Relaxed crystal structures

NiAl2Cl8 (C2/c), relaxed in r2SCAN+U+rVV10:
{"group": "C2/c", "cell": {"a": 16.759, "b": 7.471, "c": 11.476, "beta": 131.48}, "sites": [["Ni", "4e", 0, -0.0048, 0.25], ["Al", "8f", 0.0874, 0.251, 0.5342], ["Cl", "8f", 0.0721, 0.2248, 0.1924], ["Cl", "8f", 0.0861, 0.2424, 0.7218], ["Cl", "8f", 0.1561, 0.0112, 0.5229], ["Cl", "8f", 0.1628, 0.4877, 0.5546]]}

NiMo2Cl8 (C2/m), relaxed in r2SCAN+U+rVV10:
{"group": "C2/m", "cell": {"a": 15.272, "b": 3.563, "c": 12.2, "beta": 130.35}, "sites": [["Ni", "2a", 0, 0, 0], ["Mo", "4i", 0.4965, 0, 0.259], ["Cl", "4i", 0.6127, 0, 0.1728], ["Cl", "4i", 0.1197, 0, 0.9338], ["Cl", "4i", 0.1187, 0, 0.4324], ["Cl", "4i", 0.6314, 0, 0.6986]]}

Ni3Ti5Cl24 (P-31m), relaxed in r2SCAN+U+rVV10:
{"group": "P-31m", "cell": {"a": 12.246, "c": 5.859}, "sites": [["Ni", "3f", 0.5, 0, 0], ["Ti", "1a", 0, 0, 0], ["Ti", "1b", 0, 0, 0.5], ["Ti", "3g", 0.5, 0, 0.5], ["Cl", "6k", 0.1576, 0, 0.2498], ["Cl", "6k", 0.3474, 0, 0.7436], ["Cl", "12l", 0.1527, 0.5004, 0.2562]]}

Ni3Ti5Cl24 (C2/m), relaxed in r2SCAN+U+rVV10:
{"group": "C2/m", "cell": {"a": 12.245, "b": 21.198, "c": 5.86, "beta": 90.17}, "sites": [["Ti", "2a", 0, 0, 0], ["Ni", "2c", 0, 0, 0.5], ["Ni", "4e", 0.25, 0.25, 0], ["Ti", "4f", 0.25, 0.25, 0.5], ["Ti", "2b", 0, 0.5, 0], ["Ti", "2d", 0, 0.5, 0.5], ["Cl", "4i", 0.1526, 0, 0.2447], ["Cl", "8j", 0.076, 0.0764, 0.757], ["Cl", "4i", 0.3424, 0, 0.7486], ["Cl", "8j", 0.0788, 0.4212, 0.7508], ["Cl", "8j", 0.0975, 0.2498, 0.7431], ["Cl", "8j", 0.1736, 0.3263, 0.2559], ["Cl", "8j", 0.1734, 0.1738, 0.2562]]}

Ni2Mo2Cl11 (P-1), relaxed in r2SCAN+U+rVV10:
{"group": "P-1", "cell": {"a": 9.184, "b": 6.126, "c": 14.678, "alpha": 104.52, "beta": 113.34, "gamma": 91.13}, "sites": [["Ni", "2i", 0.0428, 0.727, 0.9593], ["Ni", "2i", 0.1411, 0.173, 0.8699], ["Mo", "2i", 0.2371, 0.6204, 0.7767], ["Mo", "1f", 0.5, 0, 0.5], ["Mo", "1h", 0.5, 0.5, 0.5], ["Cl", "2i", 0.188, 0.1082, 0.0357], ["Cl", "2i", 0.095, 0.6602, 0.1209], ["Cl", "2i", 0.2787, 0.5636, 0.9504], ["Cl", "2i", 1.0067, 0.2111, 0.2047], ["Cl", "2i", 0.3715, 0.0089, 0.8675], ["Cl", "2i", 0.9129, 0.7598, 0.2912], ["Cl", "2i", 0.4702, 0.4868, 0.7899], ["Cl", "2i", 0.8651, 0.3235, 0.3815], ["Cl", "2i", 0.2981, 0.2496, 0.5131], ["Cl", "2i", 0.7007, 0.3289, 0.619], ["Cl", "2i", 0.4851, 0.1636, 0.3597]]}

Ni2Mo3Cl14 (P-1), relaxed in r2SCAN+U+rVV10:
{"group": "P-1", "cell": {"a": 11.136, "b": 6.156, "c": 18.578, "alpha": 98.09, "beta": 128.86, "gamma": 73.95}, "sites": [["Ni", "2i", 0.031, 0.7211, 0.9683], ["Ni", "2i", 0.0952, 0.1588, 0.8957], ["Mo", "2i", 0.1601, 0.5945, 0.8221], ["Mo", "2i", 0.3781, 0.9928, 0.6181], ["Mo", "2i", 0.3763, 0.4967, 0.6181], ["Cl", "2i", 0.1794, 0.0129, 0.0393], ["Cl", "2i", 0.1169, 0.5671, 0.1086], ["Cl", "2i", 0.2433, 0.4544, 0.9736], ["Cl", "2i", 0.056, 0.1335, 0.1751], ["Cl", "2i", 0.3052, 0.8885, 0.9065], ["Cl", "2i", 0.9985, 0.6862, 0.2449], ["Cl", "2i", 0.3789, 0.3523, 0.8484], ["Cl", "2i", 0.9725, 0.2514, 0.32], ["Cl", "2i", 0.1768, 0.3325, 0.5956], ["Cl", "2i", 0.571, 0.2012, 0.7421], ["Cl", "2i", 0.3818, 0.2008, 0.5156], ["Cl", "2i", 0.5804, 0.6504, 0.6411], ["Cl", "2i", 0.1812, 0.7904, 0.4925], ["Cl", "2i", 0.3781, 0.7909, 0.7239]]}

Ni2W3Cl14 (P-1), relaxed in r2SCAN+U+rVV10:
{"group": "P-1", "cell": {"a": 11.14, "b": 6.135, "c": 18.59, "alpha": 98, "beta": 128.9, "gamma": 74.14}, "sites": [["Ni", "2i", 0.0307, 0.7215, 0.9684], ["Ni", "2i", 0.0946, 0.1598, 0.8957], ["W", "2i", 0.1589, 0.5964, 0.8222], ["W", "2i", 0.3785, 0.99, 0.6178], ["W", "2i", 0.3767, 0.4959, 0.618], ["Cl", "2i", 0.1792, 0.0134, 0.0393], ["Cl", "2i", 0.1172, 0.567, 0.1086], ["Cl", "2i", 0.243, 0.4556, 0.9731], ["Cl", "2i", 0.0562, 0.1338, 0.1755], ["Cl", "2i", 0.304, 0.8907, 0.9061], ["Cl", "2i", 0.9989, 0.6858, 0.2448], ["Cl", "2i", 0.3787, 0.3556, 0.8481], ["Cl", "2i", 0.9734, 0.2524, 0.3211], ["Cl", "2i", 0.1774, 0.3294, 0.595], ["Cl", "2i", 0.5712, 0.1997, 0.7418], ["Cl", "2i", 0.3824, 0.1997, 0.5157], ["Cl", "2i", 0.5814, 0.649, 0.6413], ["Cl", "2i", 0.1816, 0.7879, 0.4919], ["Cl", "2i", 0.379, 0.7891, 0.724]]}

Ni2Mo3Cl14 (C2/m), relaxed in r2SCAN+U+rVV10:
{"group": "C2/m", "cell": {"a": 6.144, "b": 24.709, "c": 6.156, "beta": 109.55}, "sites": [["Mo", "2a", 0, 0, 0], ["Ni", "4g", 0, 0.4256, 0], ["Mo", "4g", 0, 0.2865, 0], ["Cl", "4i", 0.7428, 0, 0.2334], ["Cl", "8j", 0.2449, 0.0678, 0.2276], ["Cl", "8j", 0.7286, 0.14, 0.2408], ["Cl", "8j", 0.2506, 0.2157, 0.2424]]}

Ni2Mo3Cl14 (P1), relaxed in r2SCAN+U+rVV10:
{"group": "P1", "cell": {"a": 6.099, "b": 6.113, "c": 40.646, "alpha": 90, "beta": 90.09, "gamma": 119.79}, "sites": [["Ni", "1a", 0, 0, 0], ["Ni", "1a", 0.0012, 0.9998, 0.7141], ["Ni", "1a", 0.3283, 0.6579, 0.2867], ["Ni", "1a", 0.3347, 0.6665, 0.7143], ["Ni", "1a", 0.6677, 0.333, 0.7142], ["Ni", "1a", 0.6698, 0.328, 0.5733], ["Mo", "1a", 0.3285, 0.6507, 0.4297], ["Mo", "1a", 0.338, 0.6611, 0.9999], ["Mo", "1a", 0.3383, 0.6686, 0.8565], ["Mo", "1a", 0.6664, 0.319, 0.2865], ["Mo", "1a", 0.6666, 0.3265, 0.1433], ["Mo", "1a", 0.6715, 0.3348, 0.8564], ["Mo", "1a", 0.9937, 0.9891, 0.5733], ["Mo", "1a", 0.995, 0.9844, 0.4299], ["Mo", "1a", 0.9999, 0.9926, 0.1431], ["Cl", "1a", 0.0015, 0.3326, 0.7463], ["Cl", "1a", 0.0008, 0.6399, 0.2531], ["Cl", "1a", 0.0014, 0.6588, 0.3947], ["Cl", "1a", 0.0013, 0.6659, 0.682], ["Cl", "1a", 0.0039, 0.3191, 0.4649], ["Cl", "1a", 0.0039, 0.6608, 0.8214], ["Cl", "1a", 0.0057, 0.3433, 0.8916], ["Cl", "1a", 0.0175, 0.3277, 0.0334], ["Cl", "1a", 0.0234, 0.6868, 0.9666], ["Cl", "1a", 0.3136, 0.3364, 0.9661], ["Cl", "1a", 0.3141, 0.9759, 0.0332], ["Cl", "1a", 0.319, 0.3159, 0.3947], ["Cl", "1a", 0.3222, 0.9764, 0.4649], ["Cl", "1a", 0.3318, 0.3031, 0.54], ["Cl", "1a", 0.3335, 0.0139, 0.6065], ["Cl", "1a", 0.3328, 0.3179, 0.108], ["Cl", "1a", 0.3344, 0.0003, 0.7463], ["Cl", "1a", 0.3338, 0.0008, 0.1783], ["Cl", "1a", 0.3345, 0.3339, 0.682], ["Cl", "1a", 0.3443, 0.3421, 0.8214], ["Cl", "1a", 0.3459, 0.9856, 0.3201], ["Cl", "1a", 0.3471, 0.003, 0.8916], ["Cl", "1a", 0.3517, 0.3447, 0.2533], ["Cl", "1a", 0.6425, 0.6338, 0.3199], ["Cl", "1a", 0.642, 0.9944, 0.2527], ["Cl", "1a", 0.6613, 0.9758, 0.3947], ["Cl", "1a", 0.6621, 0.6587, 0.4649], ["Cl", "1a", 0.6629, 0.6859, 0.0339], ["Cl", "1a", 0.6637, 0.0006, 0.8214], ["Cl", "1a", 0.6647, 0.66, 0.8916], ["Cl", "1a", 0.6661, 0.9987, 0.682], ["Cl", "1a", 0.6694, 0.6673, 0.7463], ["Cl", "1a", 0.6725, 0.982, 0.9664], ["Cl", "1a", 0.673, 0.0009, 0.108], ["Cl", "1a", 0.6753, 0.6612, 0.1782], ["Cl", "1a", 0.693, 0.6662, 0.6071], ["Cl", "1a", 0.6938, 0.0148, 0.5393], ["Cl", "1a", 0.979, 0.6538, 0.5398], ["Cl", "1a", 0.9806, 0.3109, 0.6068], ["Cl", "1a", 0.9912, 0.3438, 0.3205], ["Cl", "1a", 0.9907, 0.658, 0.108], ["Cl", "1a", 0.9936, 0.3182, 0.1783]]}
